Relaxed structures: Cmcm SrSn(010) on P3121 GaPO4(10-10)

5 cells of SrSn(010) on 2 of GaPO4(10-10), with [100] along [1-210]; the film is strained by −1.9% and −4.5% in the plane and +1.7% along its normal. The learned potential PET-MAD placed the film on the substrate, for up to three pairs of terminations. DFT then relaxed up to 6 Å on each side of the interface, with the rest of the substrate held and the rest of the film rigid, and the same atoms of each slab alone.

The strained slab of Cmcm SrSn(010) alone (20 Sn and 20 Sr atoms), relaxed in r2SCAN+rVV10:
40
Lattice="4.8423 0 0 0 22.0634 0 0 0 22.4" pbc="T T F"
Sr 2.265 3.257 6.544
Sr 2.265 7.669 6.547
Sr 2.263 12.083 6.543
Sr 2.263 16.496 6.544
Sr 2.263 20.909 6.543
Sn 4.682 1.053 7.146
Sn 4.684 5.465 7.147
Sn 4.684 9.879 7.144
Sn 4.681 14.291 7.147
Sn 4.683 18.704 7.146
Sn 4.676 3.259 9.088
Sn 4.676 7.673 9.088
Sn 4.68 12.084 9.091
Sn 4.681 16.498 9.091
Sn 4.679 20.911 9.09
Sr 2.258 1.052 9.847
Sr 2.258 5.464 9.847
Sr 2.26 9.876 9.848
Sr 2.261 14.289 9.845
Sr 2.261 18.703 9.847
Sr 4.682 3.252 12.557
Sr 4.682 7.664 12.557
Sr 4.682 12.077 12.557
Sr 4.682 16.49 12.557
Sr 4.682 20.902 12.557
Sn 2.26 1.046 13.314
Sn 2.26 5.459 13.314
Sn 2.26 9.871 13.314
Sn 2.26 14.284 13.314
Sn 2.26 18.697 13.314
Sn 2.26 3.255 15.259
Sn 2.26 7.667 15.259
Sn 2.26 12.08 15.259
Sn 2.26 16.493 15.259
Sn 2.26 20.905 15.259
Sr 4.685 1.048 15.857
Sr 4.685 5.46 15.857
Sr 4.685 9.873 15.857
Sr 4.685 14.285 15.857
Sr 4.685 18.698 15.857
